Relaxed structures: I4/mmm VNi3(101) on P63/mmc MoS2(0001)

4 cells of VNi3(101) on 6 of MoS2(0001), with [1-3-1] along [11-20]; the film is strained by −0.4% and −4.7% in the plane and +2.2% along its normal. The learned potential PET-MAD placed the film on the substrate, for up to three pairs of terminations. DFT then relaxed up to 6 Å on each side of the interface, with the rest of the substrate held and the rest of the film rigid, and the same atoms of each slab alone.

The interface (24 Mo, 48 Ni, 48 S and 16 V atoms), relaxed in r2SCAN+rVV10:
136
Lattice="-6.3495 0 0 1.5874 -8.2483 0 0 0 50.4" pbc="T T F"
S -3.176 -7.33 7.605
S -0.001 -7.33 7.605
S -4.763 -4.581 7.605
S -1.589 -4.581 7.605
S -3.176 -1.832 7.605
S -0.001 -1.832 7.605
Mo -4.764 -6.415 9.161
Mo -1.59 -6.415 9.161
Mo -3.177 -3.666 9.161
Mo -0.002 -3.666 9.161
Mo -4.764 -0.916 9.161
Mo -1.59 -0.916 9.161
S -3.177 -7.33 10.716
S -0.002 -7.33 10.716
S -4.764 -4.58 10.716
S -1.589 -4.58 10.716
S -3.177 -1.831 10.716
S -0.002 -1.831 10.716
S -4.762 -6.415 13.766
S -1.587 -6.415 13.766
S -3.175 -3.666 13.766
S 0 -3.666 13.766
S -4.762 -0.916 13.766
S -1.587 -0.916 13.766
Mo -3.175 -7.332 15.322
Mo 0 -7.332 15.322
Mo -4.762 -4.582 15.322
Mo -1.587 -4.582 15.322
Mo -3.175 -1.833 15.322
Mo 0 -1.833 15.322
S -4.762 -6.415 16.878
S -1.587 -6.415 16.878
S -3.175 -3.666 16.878
S 0 -3.666 16.878
S -4.762 -0.916 16.878
S -1.587 -0.916 16.878
S -3.175 -7.332 19.967
S 0 -7.332 19.967
S -4.762 -4.582 19.967
S -1.587 -4.582 19.967
S -3.175 -1.833 19.967
S 0 -1.833 19.967
Mo -4.762 -6.415 21.523
Mo -1.587 -6.415 21.523
Mo -3.175 -3.666 21.523
Mo 0 -3.666 21.523
Mo -4.762 -0.916 21.523
Mo -1.587 -0.916 21.523
S -3.175 -7.332 23.079
S 0 -7.332 23.079
S -4.762 -4.582 23.079
S -1.587 -4.582 23.079
S -3.175 -1.833 23.079
S 0 -1.833 23.079
S -1.581 -6.427 26.116
S 0.034 -3.716 26.142
S -1.642 -0.976 26.096
S -4.769 -0.934 26.108
S -4.778 -6.406 26.151
S -3.192 -3.731 26.18
Mo -0.002 -7.394 27.647
Mo -0.028 -1.862 27.634
Mo -3.19 -7.341 27.666
Mo -4.768 -4.608 27.747
Mo -1.549 -4.579 27.697
Mo -3.221 -1.897 27.691
S -1.563 -6.458 29.174
S -1.633 -0.987 29.208
S -4.826 -0.911 29.208
S -4.791 -6.512 29.342
S -0.024 -3.587 29.331
S -3.075 -3.711 29.434
Ni -4.822 -4.433 30.7
Ni -2.03 -2.234 30.995
Ni -5.467 -0.433 31.143
Ni -1.235 -6.497 31.192
V 1.111 -6.706 31.761
V -2.546 -4.553 31.79
V 0.19 -2.656 31.789
V -3.282 -0.452 31.953
Ni -3.916 -2.731 32.513
Ni -3.065 -6.862 32.65
Ni -0.265 -4.807 32.565
Ni -1.031 -0.668 32.605
Ni -4.373 -4.976 33.285
Ni -1.619 -2.928 33.335
Ni -0.763 -7.059 33.423
Ni -5.154 -0.896 33.449
Ni -4.875 -7.24 34.211
Ni -2.111 -5.179 34.179
Ni -5.697 -3.149 34.188
Ni -2.889 -1.083 34.224
V -2.621 -7.454 35.019
V 0.148 -5.383 35.017
V -3.443 -3.334 34.991
V -0.637 -1.266 35.029
Ni -0.369 -7.646 35.797
Ni -3.944 -5.576 35.766
Ni -1.181 -3.519 35.773
Ni -4.739 -1.469 35.803
Ni -4.463 -7.847 36.604
Ni -1.685 -5.785 36.604
Ni -5.257 -3.723 36.604
Ni -2.479 -1.661 36.604
Ni -2.193 -8.061 37.405
Ni 0.585 -5.999 37.405
Ni -2.987 -3.937 37.405
Ni -0.209 -1.875 37.405
V -3.507 -6.198 38.188
V -0.729 -4.136 38.188
V -4.3 -2.074 38.188
V -1.522 -0.011 38.188
Ni -1.245 -6.403 38.986
Ni -4.816 -4.341 38.986
Ni -2.038 -2.279 38.986
Ni -5.61 -0.216 38.986
Ni 1.015 -6.599 39.759
Ni -2.557 -4.537 39.759
Ni 0.221 -2.475 39.759
Ni -3.35 -0.413 39.759
Ni -3.074 -6.797 40.538
Ni -0.295 -4.735 40.538
Ni -3.867 -2.673 40.538
Ni -1.089 -0.611 40.538
V -0.812 -7.009 41.446
V -4.383 -4.947 41.446
V -1.605 -2.885 41.446
V -5.177 -0.823 41.446
Ni -4.921 -7.184 42.073
Ni -2.143 -5.122 42.073
Ni -5.715 -3.059 42.073
Ni -2.937 -0.997 42.073
Ni -2.658 -7.357 42.901
Ni 0.12 -5.295 42.901
Ni -3.451 -3.233 42.901
Ni -0.673 -1.171 42.901

The strained slab of I4/mmm VNi3(101) alone (48 Ni and 16 V atoms), relaxed in r2SCAN+rVV10:
64
Lattice="-6.3495 0 0 1.5874 -8.2483 0 0 0 25.6" pbc="T T F"
Ni -1.195 -6.544 6.851
Ni -4.767 -4.482 6.851
Ni -1.989 -2.42 6.851
Ni -5.561 -0.358 6.851
V 1.049 -6.72 7.652
V -2.523 -4.658 7.652
V 0.255 -2.596 7.652
V -3.317 -0.534 7.652
Ni -3.065 -6.887 8.338
Ni -0.287 -4.825 8.338
Ni -3.858 -2.763 8.338
Ni -1.081 -0.701 8.338
Ni -0.794 -7.1 9.178
Ni -4.366 -5.038 9.178
Ni -1.588 -2.976 9.178
Ni -5.159 -0.914 9.178
Ni -4.88 -7.301 9.997
Ni -2.102 -5.239 9.997
Ni -5.673 -3.177 9.997
Ni -2.895 -1.115 9.997
V -2.627 -7.494 10.802
V 0.151 -5.431 10.802
V -3.421 -3.369 10.802
V -0.643 -1.307 10.802
Ni -0.372 -7.691 11.581
Ni -3.943 -5.628 11.581
Ni -1.165 -3.566 11.581
Ni -4.737 -1.504 11.581
Ni -4.459 -7.892 12.397
Ni -1.681 -5.83 12.397
Ni -5.252 -3.768 12.397
Ni -2.474 -1.706 12.397
Ni -2.188 -8.106 13.198
Ni 0.59 -6.044 13.198
Ni -2.982 -3.982 13.198
Ni -0.204 -1.92 13.198
V -3.502 -6.243 13.981
V -0.724 -4.181 13.981
V -4.295 -2.119 13.981
V -1.518 -0.057 13.981
Ni -1.24 -6.448 14.779
Ni -4.812 -4.386 14.779
Ni -2.034 -2.324 14.779
Ni -5.605 -0.262 14.779
Ni 1.02 -6.644 15.552
Ni -2.552 -4.582 15.552
Ni 0.226 -2.52 15.552
Ni -3.346 -0.458 15.552
Ni -3.069 -6.842 16.331
Ni -0.291 -4.78 16.331
Ni -3.862 -2.718 16.331
Ni -1.084 -0.656 16.331
V -0.807 -7.054 17.239
V -4.379 -4.992 17.239
V -1.601 -2.93 17.239
V -5.172 -0.868 17.239
Ni -4.916 -7.229 17.866
Ni -2.139 -5.167 17.866
Ni -5.71 -3.104 17.866
Ni -2.932 -1.042 17.866
Ni -2.653 -7.402 18.694
Ni 0.125 -5.34 18.694
Ni -3.447 -3.278 18.694
Ni -0.669 -1.216 18.694

The interface (24 Mo, 48 Ni, 48 S and 16 V atoms), relaxed in r2SCAN+rVV10:
136
Lattice="-6.3495 0 0 1.5874 -8.2483 0 0 0 50.4" pbc="T T F"
S -3.176 -7.33 7.664
S -0.001 -7.33 7.664
S -4.763 -4.581 7.664
S -1.589 -4.581 7.664
S -3.176 -1.832 7.664
S -0.001 -1.832 7.664
Mo -4.764 -6.415 9.22
Mo -1.59 -6.415 9.22
Mo -3.177 -3.666 9.22
Mo -0.002 -3.666 9.22
Mo -4.764 -0.916 9.22
Mo -1.59 -0.916 9.22
S -3.177 -7.33 10.775
S -0.002 -7.33 10.775
S -4.764 -4.58 10.775
S -1.589 -4.58 10.775
S -3.177 -1.831 10.775
S -0.002 -1.831 10.775
S -4.762 -6.415 13.825
S -1.587 -6.415 13.825
S -3.175 -3.666 13.825
S 0 -3.666 13.825
S -4.762 -0.916 13.825
S -1.587 -0.916 13.825
Mo -3.175 -7.332 15.381
Mo 0 -7.332 15.381
Mo -4.762 -4.582 15.381
Mo -1.587 -4.582 15.381
Mo -3.175 -1.833 15.381
Mo 0 -1.833 15.381
S -4.762 -6.415 16.937
S -1.587 -6.415 16.937
S -3.175 -3.666 16.937
S 0 -3.666 16.937
S -4.762 -0.916 16.937
S -1.587 -0.916 16.937
S -3.175 -7.332 20.026
S 0 -7.332 20.026
S -4.762 -4.582 20.026
S -1.587 -4.582 20.026
S -3.175 -1.833 20.026
S 0 -1.833 20.026
Mo -4.762 -6.415 21.582
Mo -1.587 -6.415 21.582
Mo -3.175 -3.666 21.582
Mo 0 -3.666 21.582
Mo -4.762 -0.916 21.582
Mo -1.587 -0.916 21.582
S -3.175 -7.332 23.138
S 0 -7.332 23.138
S -4.762 -4.582 23.138
S -1.587 -4.582 23.138
S -3.175 -1.833 23.138
S 0 -1.833 23.138
S -1.629 -6.475 26.175
S -4.761 -6.418 26.214
S -3.208 -3.674 26.222
S 0.01 -3.664 26.182
S -4.734 -0.97 26.242
S -1.579 -0.972 26.233
Mo -0.013 -7.349 27.723
Mo -1.576 -4.607 27.69
Mo -3.191 -7.384 27.759
Mo -4.807 -4.573 27.754
Mo -3.151 -1.874 27.783
Mo 0.029 -1.881 27.771
S -1.6 -6.472 29.24
S -4.806 -6.44 29.397
S -3.122 -3.747 29.426
S -0.133 -3.659 29.382
S -4.701 -1.035 29.506
S -1.472 -0.809 29.49
V -4.859 -4.463 30.814
V -2.883 -1.953 30.864
V -4.601 -8.229 31.069
V -1.861 -5.582 31.358
Ni -0.767 -3.636 31.487
Ni -0.478 -8.071 31.837
Ni -4.933 -2.017 31.826
Ni -3.996 -6.138 32.024
Ni -2.713 -8.007 32.599
Ni 0.033 -5.814 32.611
Ni -3.258 -3.831 32.555
Ni -0.786 -1.663 32.676
Ni 0.688 -3.619 33.416
Ni -3.016 -1.599 33.421
Ni 1.366 -7.715 33.489
Ni -2.19 -5.777 33.602
V -0.863 -7.617 34.237
V -1.568 -3.489 34.168
V -5.248 -1.37 34.214
V -4.441 -5.452 34.308
Ni -3.859 -3.243 35.035
Ni -3.137 -7.394 35.083
Ni -0.333 -5.325 35.07
Ni -1.151 -1.211 35.069
Ni 0.201 -3.063 35.824
Ni -3.398 -1 35.849
Ni 0.96 -7.193 35.863
Ni -2.594 -5.111 35.888
Ni -1.284 -6.989 36.662
Ni -4.855 -4.927 36.662
Ni -2.078 -2.865 36.662
Ni -5.649 -0.803 36.662
V -3.551 -6.772 37.458
V -0.773 -4.71 37.458
V -4.345 -2.647 37.458
V -1.567 -0.585 37.458
Ni 0.538 -6.571 38.231
Ni -3.034 -4.509 38.231
Ni -0.256 -2.447 38.231
Ni -3.827 -0.385 38.231
Ni -1.726 -6.363 39.033
Ni -5.298 -4.301 39.033
Ni -2.52 -2.239 39.033
Ni -6.091 -0.177 39.033
Ni -0.416 -8.229 39.801
Ni -3.988 -6.167 39.801
Ni -1.21 -4.105 39.801
Ni -4.782 -2.043 39.801
V -2.671 -8.026 40.673
V 0.107 -5.964 40.673
V -3.465 -3.902 40.673
V -0.687 -1.84 40.673
Ni 1.406 -7.816 41.393
Ni -2.166 -5.754 41.393
Ni 0.612 -3.692 41.393
Ni -2.96 -1.63 41.393
Ni -0.841 -7.625 42.209
Ni -4.412 -5.563 42.209
Ni -1.634 -3.501 42.209
Ni -5.206 -1.439 42.209
Ni -3.1 -7.442 42.847
Ni -0.322 -5.38 42.847
Ni -3.894 -3.318 42.847
Ni -1.116 -1.256 42.847

The strained slab of I4/mmm VNi3(101) alone (48 Ni and 16 V atoms), relaxed in r2SCAN+rVV10:
64
Lattice="-6.3495 0 0 1.5874 -8.2483 0 0 0 25.6" pbc="T T F"
V -1.765 -6.278 6.973
V -5.336 -4.216 6.973
V -2.558 -2.154 6.973
V -6.13 -0.092 6.973
Ni -0.417 -8.214 7.572
Ni -3.988 -6.152 7.572
Ni -1.21 -4.09 7.571
Ni -4.782 -2.028 7.572
Ni -2.675 -8.013 8.372
Ni 0.103 -5.951 8.372
Ni -3.469 -3.889 8.372
Ni -0.691 -1.827 8.372
Ni 1.398 -7.798 9.21
Ni -2.173 -5.736 9.209
Ni 0.604 -3.674 9.209
Ni -2.967 -1.612 9.21
V -0.865 -7.594 10.032
V -4.437 -5.532 10.032
V -1.659 -3.47 10.032
V -5.23 -1.408 10.032
Ni -3.125 -7.392 10.812
Ni -0.347 -5.33 10.812
Ni -3.919 -3.268 10.812
Ni -1.141 -1.206 10.812
Ni 0.962 -7.19 11.602
Ni -2.61 -5.128 11.602
Ni 0.168 -3.066 11.602
Ni -3.404 -1.004 11.602
Ni -1.296 -6.995 12.421
Ni -4.867 -4.933 12.421
Ni -2.09 -2.871 12.421
Ni -5.661 -0.809 12.421
V -3.563 -6.777 13.217
V -0.785 -4.715 13.217
V -4.357 -2.653 13.217
V -1.579 -0.591 13.217
Ni 0.526 -6.577 13.99
Ni -3.046 -4.514 13.99
Ni -0.268 -2.452 13.99
Ni -3.84 -0.39 13.99
Ni -1.738 -6.369 14.792
Ni -5.31 -4.307 14.792
Ni -2.532 -2.245 14.792
Ni -6.103 -0.183 14.792
Ni -0.428 -8.235 15.56
Ni -4 -6.173 15.56
Ni -1.222 -4.111 15.56
Ni -4.794 -2.048 15.56
V -2.683 -8.032 16.432
V 0.094 -5.97 16.432
V -3.477 -3.908 16.432
V -0.699 -1.845 16.432
Ni 1.394 -7.821 17.151
Ni -2.178 -5.759 17.151
Ni 0.6 -3.697 17.151
Ni -2.972 -1.635 17.151
Ni -0.853 -7.631 17.968
Ni -4.424 -5.569 17.968
Ni -1.646 -3.507 17.968
Ni -5.218 -1.445 17.968
Ni -3.112 -7.448 18.606
Ni -0.334 -5.386 18.606
Ni -3.906 -3.324 18.606
Ni -1.128 -1.262 18.606

The interface (24 Mo, 48 Ni, 48 S and 16 V atoms), relaxed in r2SCAN+rVV10:
136
Lattice="-6.3495 0 0 1.5874 -8.2483 0 0 0 50.4" pbc="T T F"
S -3.176 -7.33 7.649
S -0.001 -7.33 7.649
S -4.763 -4.581 7.649
S -1.589 -4.581 7.649
S -3.176 -1.832 7.649
S -0.001 -1.832 7.649
Mo -4.764 -6.415 9.204
Mo -1.59 -6.415 9.204
Mo -3.177 -3.666 9.204
Mo -0.002 -3.666 9.204
Mo -4.764 -0.916 9.204
Mo -1.59 -0.916 9.204
S -3.177 -7.33 10.76
S -0.002 -7.33 10.76
S -4.764 -4.58 10.76
S -1.589 -4.58 10.76
S -3.177 -1.831 10.76
S -0.002 -1.831 10.76
S -4.762 -6.415 13.81
S -1.587 -6.415 13.81
S -3.175 -3.666 13.81
S 0 -3.666 13.81
S -4.762 -0.916 13.81
S -1.587 -0.916 13.81
Mo -3.175 -7.332 15.365
Mo 0 -7.332 15.365
Mo -4.762 -4.582 15.365
Mo -1.587 -4.582 15.365
Mo -3.175 -1.833 15.365
Mo 0 -1.833 15.365
S -4.762 -6.415 16.921
S -1.587 -6.415 16.921
S -3.175 -3.666 16.921
S 0 -3.666 16.921
S -4.762 -0.916 16.921
S -1.587 -0.916 16.921
S -3.175 -7.332 20.011
S 0 -7.332 20.011
S -4.762 -4.582 20.011
S -1.587 -4.582 20.011
S -3.175 -1.833 20.011
S 0 -1.833 20.011
Mo -4.762 -6.415 21.567
Mo -1.587 -6.415 21.567
Mo -3.175 -3.666 21.567
Mo 0 -3.666 21.567
Mo -4.762 -0.916 21.567
Mo -1.587 -0.916 21.567
S -3.175 -7.332 23.122
S 0 -7.332 23.122
S -4.762 -4.582 23.122
S -1.587 -4.582 23.122
S -3.175 -1.833 23.122
S 0 -1.833 23.122
S -4.652 -6.393 26.184
S -1.52 -6.376 26.213
S -3.064 -3.675 26.222
S 0.106 -3.651 26.226
S -4.647 -0.871 26.211
S -1.478 -0.931 26.183
Mo 0.102 -7.304 27.702
Mo -3.087 -1.832 27.748
Mo -3.102 -7.3 27.762
Mo -4.665 -4.593 27.77
Mo -1.476 -4.561 27.788
Mo 0.143 -1.804 27.753
S -1.468 -0.894 29.207
S -4.775 -6.401 29.377
S -1.438 -6.404 29.375
S -3.09 -3.688 29.351
S 0.146 -3.589 29.43
S -4.613 -0.923 29.446
Ni -3.133 -7.219 30.526
Ni -0.704 -5.003 30.927
Ni -4.312 -3.048 30.99
Ni -1.556 -0.794 31.231
Ni 0.966 -6.737 31.522
Ni -2.994 -4.966 31.768
Ni -0.221 -2.808 31.78
Ni -3.875 -0.805 31.829
V -1.431 -6.847 32.4
V -2.445 -2.703 32.55
V -5.214 -4.694 32.599
V -6.061 -0.517 32.603
Ni -3.745 -6.609 33.318
Ni -1.115 -4.59 33.338
Ni -4.697 -2.487 33.37
Ni -1.946 -0.475 33.461
Ni 0.289 -6.459 34.061
Ni -3.355 -4.364 34.167
Ni -0.59 -2.333 34.167
Ni -4.173 -0.249 34.187
Ni -1.988 -6.239 34.92
Ni 0.725 -4.198 34.964
Ni -2.855 -2.123 34.978
Ni -0.068 -0.052 34.978
V -4.27 -6.049 35.719
V -1.524 -3.983 35.75
V -0.739 -8.091 35.779
V -5.1 -1.919 35.755
Ni -2.981 -7.913 36.558
Ni -0.203 -5.851 36.558
Ni -3.775 -3.789 36.558
Ni -0.997 -1.727 36.558
Ni 1.099 -7.698 37.362
Ni -2.473 -5.636 37.362
Ni 0.305 -3.573 37.362
Ni -3.267 -1.511 37.362
Ni -1.165 -7.5 38.147
Ni -4.737 -5.438 38.147
Ni -1.959 -3.376 38.147
Ni -5.53 -1.313 38.147
V -3.426 -7.295 38.926
V -0.648 -5.233 38.926
V -4.219 -3.171 38.926
V -1.441 -1.109 38.926
Ni 0.667 -7.097 39.735
Ni -2.905 -5.035 39.735
Ni -0.127 -2.973 39.735
Ni -3.698 -0.911 39.735
Ni -1.593 -6.903 40.538
Ni -5.165 -4.841 40.538
Ni -2.387 -2.779 40.538
Ni -5.958 -0.717 40.538
Ni -3.861 -6.698 41.355
Ni -1.083 -4.636 41.355
Ni -4.654 -2.574 41.355
Ni -1.876 -0.512 41.355
V 0.245 -6.515 42.094
V -3.326 -4.453 42.094
V -0.548 -2.391 42.094
V -4.12 -0.329 42.094
Ni -1.994 -6.353 42.847
Ni 0.783 -4.291 42.847
Ni -2.788 -2.229 42.847
Ni -0.01 -0.167 42.847

The strained slab of I4/mmm VNi3(101) alone (48 Ni and 16 V atoms), relaxed in r2SCAN+rVV10:
64
Lattice="-6.3495 0 0 1.5874 -8.2483 0 0 0 25.6" pbc="T T F"
Ni -3.353 -7.138 6.858
Ni -0.575 -5.075 6.858
Ni -4.147 -3.014 6.858
Ni -1.368 -0.951 6.858
Ni 0.731 -6.954 7.697
Ni -2.841 -4.892 7.697
Ni -0.063 -2.83 7.697
Ni -3.634 -0.768 7.697
V -1.504 -6.79 8.302
V -5.076 -4.728 8.302
V -2.298 -2.666 8.301
V -5.869 -0.604 8.302
Ni -3.758 -6.59 9.234
Ni -0.981 -4.527 9.234
Ni -4.552 -2.465 9.234
Ni -1.774 -0.403 9.234
Ni 0.331 -6.395 10.031
Ni -3.24 -4.333 10.031
Ni -0.463 -2.271 10.031
Ni -4.034 -0.209 10.031
Ni -1.927 -6.199 10.804
Ni -5.499 -4.137 10.804
Ni -2.721 -2.075 10.804
Ni -6.292 -0.013 10.804
V -0.613 -8.061 11.585
V -4.185 -5.999 11.585
V -1.407 -3.937 11.585
V -4.978 -1.875 11.585
Ni -2.869 -7.862 12.407
Ni -0.091 -5.801 12.407
Ni -3.663 -3.738 12.407
Ni -0.885 -1.676 12.407
Ni 1.211 -7.647 13.211
Ni -2.361 -5.585 13.211
Ni 0.417 -3.523 13.211
Ni -3.155 -1.461 13.211
Ni -1.053 -7.449 13.997
Ni -4.625 -5.387 13.997
Ni -1.847 -3.325 13.997
Ni -5.418 -1.263 13.997
V -3.313 -7.245 14.775
V -0.536 -5.183 14.775
V -4.107 -3.121 14.775
V -1.329 -1.059 14.775
Ni 0.779 -7.046 15.584
Ni -2.792 -4.984 15.584
Ni -0.015 -2.922 15.584
Ni -3.586 -0.86 15.584
Ni -1.481 -6.852 16.387
Ni -5.053 -4.79 16.387
Ni -2.275 -2.728 16.387
Ni -5.846 -0.666 16.387
Ni -3.748 -6.648 17.204
Ni -0.971 -4.586 17.204
Ni -4.542 -2.524 17.204
Ni -1.764 -0.462 17.204
V 0.357 -6.464 17.944
V -3.214 -4.402 17.944
V -0.436 -2.34 17.944
V -4.008 -0.278 17.944
Ni -1.882 -6.302 18.696
Ni -5.454 -4.24 18.696
Ni -2.676 -2.178 18.696
Ni -6.248 -0.116 18.696
